Relaxed structures from a DFT study of the reaction SiHCl3(g) → SiHCl2* + Cl* (dissociative adsorption) at the two atoms of one dimer (bare Si and bare Si) on otherwise H-covered Si0.25Ge0.75(001)-2×1, strained to the lattice of Si (−3.0%)

They can include metastable forms and reference structures, such as a clean host or a free molecule. Learned potentials proposed many of the starting structures, and made any amorphous part.

A slab (Cl3Ge83H47Si30), relaxed in r2SCAN+rVV10 with the first 64 atoms held:
163
Lattice="15.3748 0 0 0 15.3748 0 0 0 27.5" pbc="T T F"
H 1.922 0.773 6
H 5.766 0.773 6
H 9.609 0.773 6
H 13.453 0.773 6
H 1.922 3.07 6
H 5.766 3.07 6
H 9.609 3.07 6
H 13.453 3.07 6
H 1.922 4.617 6
H 9.609 4.617 6
H 13.453 4.617 6
H 5.766 4.654 6.033
H 1.922 6.914 6
H 5.766 6.877 6.033
H 9.609 6.914 6
H 13.453 6.914 6
H 1.922 8.461 6
H 5.766 8.461 6
H 9.609 8.461 6
H 13.453 8.498 6.033
H 13.453 10.72 6.033
H 1.922 10.758 6
H 5.766 10.758 6
H 9.609 10.758 6
H 1.922 12.342 6.033
H 5.766 12.342 6.033
H 9.609 12.305 6
H 13.453 12.305 6
H 1.922 14.564 6.033
H 5.766 14.564 6.033
H 9.609 14.601 6
H 13.453 14.601 6
Ge 1.922 1.922 7.026
Ge 5.766 1.922 7.026
Ge 9.609 1.922 7.026
Ge 13.453 1.922 7.026
Ge 1.922 5.766 7.026
Si 5.766 5.766 7.026
Ge 9.609 5.766 7.026
Ge 13.453 5.766 7.026
Ge 1.922 9.609 7.026
Ge 5.766 9.609 7.026
Ge 9.609 9.609 7.026
Si 13.453 9.609 7.026
Si 1.922 13.453 7.026
Si 5.766 13.453 7.026
Ge 9.609 13.453 7.026
Ge 13.453 13.453 7.026
Ge 0 1.922 8.456
Ge 3.844 1.922 8.456
Si 7.687 1.922 8.456
Ge 11.531 1.922 8.456
Ge 0 5.766 8.456
Si 3.844 5.766 8.456
Ge 7.687 5.766 8.456
Ge 11.531 5.766 8.456
Ge 0 9.609 8.456
Ge 3.844 9.609 8.456
Ge 7.687 9.609 8.456
Si 11.531 9.609 8.456
Ge 0 13.453 8.456
Ge 3.844 13.453 8.456
Si 7.687 13.453 8.456
Ge 11.531 13.453 8.456
Si 7.656 0 9.804
Si 11.56 11.506 9.824
Ge 3.841 0.001 9.901
Ge 11.589 0 9.907
Si 15.348 0.003 9.872
Ge 7.652 3.818 9.875
Ge 11.566 3.845 9.901
Ge 15.339 3.844 9.897
Ge 3.876 3.874 9.867
Ge 0.01 7.687 9.906
Ge 3.846 7.659 9.88
Ge 7.66 7.686 9.898
Ge 11.564 7.713 9.872
Ge 3.832 11.527 9.904
Si 15.373 11.527 9.857
Ge 7.665 11.557 9.874
Ge 1.928 3.86 11.25
Si 1.878 11.506 11.221
Ge 9.652 11.528 11.225
Ge 9.566 15.345 11.2
Si 1.879 15.362 11.202
Si 13.5 0.028 11.347
Ge 9.602 3.842 11.255
Si 1.936 7.713 11.256
Ge 9.617 7.719 11.268
Ge 13.456 11.535 11.289
Ge 5.801 15.372 11.346
Ge 5.762 3.846 11.404
Ge 13.453 3.814 11.429
Ge 5.754 7.677 11.393
Ge 13.462 7.682 11.385
Ge 5.759 11.54 11.389
Ge 1.921 1.883 12.598
Ge 9.589 1.893 12.626
Ge 1.921 5.81 12.642
Si 1.923 9.618 12.572
Si 9.613 9.631 12.62
Ge 1.925 13.442 12.57
Si 9.591 13.447 12.585
Ge 9.625 5.776 12.661
Si 13.458 1.869 12.815
Ge 13.456 9.635 12.822
Ge 13.459 13.479 12.77
Ge 5.737 1.906 12.868
Ge 5.771 5.769 12.898
Ge 13.491 5.767 12.89
Ge 5.764 9.607 12.861
Ge 5.78 13.465 12.873
Ge 0.057 1.918 14.147
Si 3.716 1.896 14.145
Ge 11.473 1.893 14.142
Ge 0.122 9.586 14.125
Ge 3.71 9.614 14.147
Ge 0.085 13.444 14.149
Si 7.83 13.448 14.113
Si 3.733 13.467 14.116
Ge 11.422 13.46 14.091
Ge 7.767 1.883 14.216
Si 0.118 5.794 14.181
Ge 3.747 5.772 14.236
Ge 7.796 5.772 14.242
Ge 11.468 5.782 14.234
Ge 7.81 9.646 14.17
Ge 11.423 9.607 14.153
Ge 0.661 3.864 15.443
Si 0.648 7.679 15.426
Si 10.804 7.712 15.437
Ge 3.171 11.581 15.433
Si 8.392 11.593 15.407
Ge 10.819 11.554 15.441
Si 8.385 15.307 15.416
Ge 3.167 15.361 15.423
Ge 3.141 3.784 15.46
Ge 8.416 3.809 15.529
Ge 10.893 3.811 15.492
Ge 3.073 7.713 15.506
Si 8.403 7.726 15.453
Ge 0.698 11.518 15.457
Ge 0.687 15.372 15.465
Ge 10.817 15.352 15.454
H 0.044 7.726 16.788
H 3.776 11.58 16.842
H 7.831 11.652 16.783
H 7.815 15.246 16.793
H 3.768 15.34 16.835
H 3.704 3.74 16.887
H 0.072 3.841 16.861
H 11.493 3.761 16.905
H 3.615 7.784 16.935
H 0.105 11.499 16.872
H 11.42 11.591 16.851
H 11.411 15.313 16.87
H 0.119 15.361 16.892
H 7.882 3.771 16.964
Cl 11.567 7.78 17.374
Si 7.36 7.749 17.553
Cl 6.138 6.096 17.724
Cl 6.141 9.403 17.71
H 8.243 7.752 18.737

A slab (Cl3Ge83H47Si30), relaxed in r2SCAN+rVV10 with the first 64 atoms held:
163
Lattice="15.3748 0 0 0 15.3748 0 0 0 27.5" pbc="T T F"
H 1.922 0.773 6
H 5.766 0.773 6
H 9.609 0.773 6
H 13.453 0.773 6
H 1.922 3.07 6
H 5.766 3.07 6
H 9.609 3.07 6
H 13.453 3.07 6
H 1.922 4.617 6
H 9.609 4.617 6
H 13.453 4.617 6
H 5.766 4.654 6.033
H 1.922 6.914 6
H 5.766 6.877 6.033
H 9.609 6.914 6
H 13.453 6.914 6
H 1.922 8.461 6
H 5.766 8.461 6
H 9.609 8.461 6
H 13.453 8.498 6.033
H 13.453 10.72 6.033
H 1.922 10.758 6
H 5.766 10.758 6
H 9.609 10.758 6
H 1.922 12.342 6.033
H 5.766 12.342 6.033
H 9.609 12.305 6
H 13.453 12.305 6
H 1.922 14.564 6.033
H 5.766 14.564 6.033
H 9.609 14.601 6
H 13.453 14.601 6
Ge 1.922 1.922 7.026
Ge 5.766 1.922 7.026
Ge 9.609 1.922 7.026
Ge 13.453 1.922 7.026
Ge 1.922 5.766 7.026
Si 5.766 5.766 7.026
Ge 9.609 5.766 7.026
Ge 13.453 5.766 7.026
Ge 1.922 9.609 7.026
Ge 5.766 9.609 7.026
Ge 9.609 9.609 7.026
Si 13.453 9.609 7.026
Si 1.922 13.453 7.026
Si 5.766 13.453 7.026
Ge 9.609 13.453 7.026
Ge 13.453 13.453 7.026
Ge 0 1.922 8.456
Ge 3.844 1.922 8.456
Si 7.687 1.922 8.456
Ge 11.531 1.922 8.456
Ge 0 5.766 8.456
Si 3.844 5.766 8.456
Ge 7.687 5.766 8.456
Ge 11.531 5.766 8.456
Ge 0 9.609 8.456
Ge 3.844 9.609 8.456
Ge 7.687 9.609 8.456
Si 11.531 9.609 8.456
Ge 0 13.453 8.456
Ge 3.844 13.453 8.456
Si 7.687 13.453 8.456
Ge 11.531 13.453 8.456
Si 7.655 0.001 9.805
Si 11.561 11.507 9.822
Ge 3.839 0.001 9.901
Ge 11.585 0 9.909
Si 15.345 0.003 9.874
Ge 7.646 3.817 9.872
Ge 11.559 3.845 9.9
Ge 15.341 3.841 9.891
Ge 3.88 3.875 9.871
Ge 0.009 7.689 9.905
Ge 3.847 7.659 9.88
Ge 7.66 7.688 9.899
Ge 11.562 7.713 9.872
Si 0.004 11.529 9.854
Ge 3.839 11.526 9.907
Ge 7.666 11.555 9.877
Ge 1.928 3.855 11.246
Si 1.883 11.505 11.22
Ge 9.656 11.53 11.226
Ge 9.563 15.348 11.206
Si 1.877 15.359 11.202
Ge 5.8 -0.001 11.347
Ge 9.59 3.841 11.253
Si 1.936 7.712 11.254
Ge 9.615 7.723 11.271
Ge 13.46 11.544 11.278
Si 13.496 0.025 11.351
Ge 13.455 3.801 11.412
Ge 5.766 3.853 11.415
Ge 5.756 7.679 11.395
Ge 13.462 7.685 11.381
Ge 5.765 11.533 11.4
Ge 1.918 1.88 12.597
Ge 9.582 1.898 12.634
Ge 1.915 5.806 12.634
Si 1.931 9.617 12.57
Si 9.622 9.635 12.627
Ge 1.924 13.439 12.571
Si 9.59 13.448 12.588
Ge 9.606 5.774 12.655
Si 13.453 1.868 12.816
Ge 13.463 9.651 12.807
Ge 13.453 13.476 12.775
Ge 5.736 1.908 12.872
Ge 5.778 5.78 12.913
Ge 13.498 5.751 12.86
Ge 5.776 9.596 12.878
Ge 5.778 13.467 12.873
Ge 0.053 1.915 14.145
Si 3.712 1.893 14.144
Ge 11.468 1.895 14.148
Ge 0.122 9.591 14.113
Ge 11.444 9.63 14.147
Si 7.826 13.448 14.113
Si 3.732 13.465 14.118
Ge 11.415 13.454 14.101
Ge 7.762 1.889 14.23
Si 0.108 5.786 14.168
Ge 3.737 5.769 14.229
Ge 11.476 5.758 14.181
Ge 3.712 9.608 14.154
Ge 7.829 9.637 14.191
Ge 0.083 13.441 14.15
Ge 7.802 5.794 14.278
Ge 0.653 3.863 15.44
Si 0.618 7.676 15.406
Si 10.897 7.695 15.384
Ge 3.172 11.577 15.436
Si 8.373 11.597 15.418
Si 8.382 15.306 15.42
Ge 3.164 15.358 15.424
Ge 3.133 3.782 15.455
Ge 8.414 3.819 15.543
Ge 10.896 3.821 15.493
Ge 3.037 7.702 15.494
Si 8.502 7.738 15.475
Ge 0.699 11.514 15.457
Ge 10.804 11.555 15.464
Ge 0.683 15.37 15.465
Ge 10.815 15.352 15.457
H 0.02 7.723 16.77
H 3.781 11.573 16.844
H 7.758 11.648 16.772
H 7.814 15.239 16.798
H 3.763 15.34 16.837
H 3.698 3.746 16.882
H 0.065 3.844 16.857
H 11.508 3.792 16.9
H 3.527 7.745 16.94
H 0.101 11.488 16.871
H 11.416 11.596 16.868
H 11.407 15.315 16.873
H 0.115 15.36 16.892
H 7.865 3.811 16.978
Cl 11.782 7.65 17.269
Si 7.955 7.93 17.733
Cl 5.958 8.363 17.95
H 8.235 6.727 18.546
Cl 9.013 9.486 18.563

A slab (Cl3Ge83H47Si30), relaxed in r2SCAN+rVV10 with the first 64 atoms held:
163
Lattice="15.3748 0 0 0 15.3748 0 0 0 27.5" pbc="T T F"
H 1.922 0.773 6
H 5.766 0.773 6
H 9.609 0.773 6
H 13.453 0.773 6
H 1.922 3.07 6
H 5.766 3.07 6
H 9.609 3.07 6
H 13.453 3.07 6
H 1.922 4.617 6
H 9.609 4.617 6
H 13.453 4.617 6
H 5.766 4.654 6.033
H 1.922 6.914 6
H 5.766 6.877 6.033
H 9.609 6.914 6
H 13.453 6.914 6
H 1.922 8.461 6
H 5.766 8.461 6
H 9.609 8.461 6
H 13.453 8.498 6.033
H 13.453 10.72 6.033
H 1.922 10.758 6
H 5.766 10.758 6
H 9.609 10.758 6
H 1.922 12.342 6.033
H 5.766 12.342 6.033
H 9.609 12.305 6
H 13.453 12.305 6
H 1.922 14.564 6.033
H 5.766 14.564 6.033
H 9.609 14.601 6
H 13.453 14.601 6
Ge 1.922 1.922 7.026
Ge 5.766 1.922 7.026
Ge 9.609 1.922 7.026
Ge 13.453 1.922 7.026
Ge 1.922 5.766 7.026
Si 5.766 5.766 7.026
Ge 9.609 5.766 7.026
Ge 13.453 5.766 7.026
Ge 1.922 9.609 7.026
Ge 5.766 9.609 7.026
Ge 9.609 9.609 7.026
Si 13.453 9.609 7.026
Si 1.922 13.453 7.026
Si 5.766 13.453 7.026
Ge 9.609 13.453 7.026
Ge 13.453 13.453 7.026
Ge 0 1.922 8.456
Ge 3.844 1.922 8.456
Si 7.687 1.922 8.456
Ge 11.531 1.922 8.456
Ge 0 5.766 8.456
Si 3.844 5.766 8.456
Ge 7.687 5.766 8.456
Ge 11.531 5.766 8.456
Ge 0 9.609 8.456
Ge 3.844 9.609 8.456
Ge 7.687 9.609 8.456
Si 11.531 9.609 8.456
Ge 0 13.453 8.456
Ge 3.844 13.453 8.456
Si 7.687 13.453 8.456
Ge 11.531 13.453 8.456
Si 7.658 0.001 9.805
Si 11.564 11.508 9.82
Ge 3.842 0.001 9.903
Ge 11.587 0 9.909
Si 15.348 0.003 9.873
Ge 7.641 3.816 9.869
Ge 11.558 3.846 9.903
Ge 15.329 3.845 9.899
Ge 3.873 3.875 9.869
Ge 0.006 7.687 9.907
Ge 3.847 7.658 9.879
Ge 7.673 7.686 9.898
Ge 11.572 7.712 9.875
Ge 3.833 11.527 9.905
Si 15.369 11.527 9.858
Ge 7.662 11.558 9.87
Ge 9.583 3.839 11.247
Ge 1.923 3.858 11.248
Si 1.877 11.508 11.218
Ge 9.653 11.541 11.21
Ge 9.564 15.348 11.206
Si 1.879 15.36 11.203
Si 13.501 0.026 11.348
Si 1.936 7.711 11.253
Ge 9.627 7.721 11.278
Ge 13.453 11.529 11.295
Ge 5.805 15.371 11.349
Ge 5.76 3.843 11.408
Ge 13.444 3.818 11.435
Ge 5.764 7.674 11.383
Ge 13.467 7.681 11.397
Ge 5.762 11.541 11.39
Ge 1.92 1.882 12.599
Ge 9.586 1.898 12.63
Ge 1.924 5.808 12.639
Si 1.923 9.619 12.564
Si 9.648 9.651 12.609
Ge 1.925 13.44 12.572
Si 9.591 13.447 12.587
Ge 9.656 5.768 12.669
Si 13.456 1.867 12.813
Ge 13.436 9.636 12.84
Ge 13.456 13.476 12.771
Ge 5.74 1.905 12.876
Ge 5.783 5.776 12.896
Ge 13.474 5.766 12.908
Ge 5.775 9.596 12.853
Ge 5.784 13.464 12.877
Ge 0.055 1.917 14.148
Si 3.715 1.894 14.145
Ge 11.473 1.899 14.141
Ge 0.12 9.587 14.116
Ge 3.714 9.617 14.134
Si 7.832 13.438 14.121
Si 3.735 13.468 14.117
Ge 11.42 13.453 14.096
Ge 7.77 1.883 14.228
Si 0.117 5.791 14.173
Ge 3.754 5.766 14.233
Ge 11.413 9.538 14.193
Ge 7.823 9.655 14.168
Ge 0.084 13.442 14.152
Ge 7.789 5.749 14.286
Ge 11.464 5.86 14.279
Si 8.848 7.705 15.036
Ge 0.661 3.866 15.442
Si 0.641 7.679 15.414
Ge 10.844 11.531 15.44
Ge 3.175 11.578 15.43
Si 8.416 11.585 15.415
Si 8.39 15.301 15.42
Ge 3.166 15.359 15.426
Ge 3.141 3.781 15.46
Ge 10.938 3.834 15.486
Ge 3.061 7.713 15.481
Ge 0.701 11.513 15.456
Ge 0.685 15.371 15.467
Ge 10.822 15.353 15.452
Ge 8.459 3.794 15.55
Si 11.053 7.724 15.754
H 5.915 9.02 16.654
H 0.055 7.727 16.784
H 3.794 11.56 16.836
H 7.796 11.594 16.771
H 7.822 15.24 16.799
H 3.768 15.34 16.837
H 3.71 3.741 16.885
H 11.506 3.746 16.911
H 0.077 3.844 16.861
H 3.58 7.8 16.922
H 0.115 11.491 16.875
H 11.417 11.598 16.863
H 11.414 15.316 16.868
H 0.12 15.361 16.895
H 7.882 3.807 16.973
Cl 6.09 6.379 17.807
Si 6.233 8.404 17.949
Cl 8.147 8.873 18.452
Cl 4.968 9.093 19.375
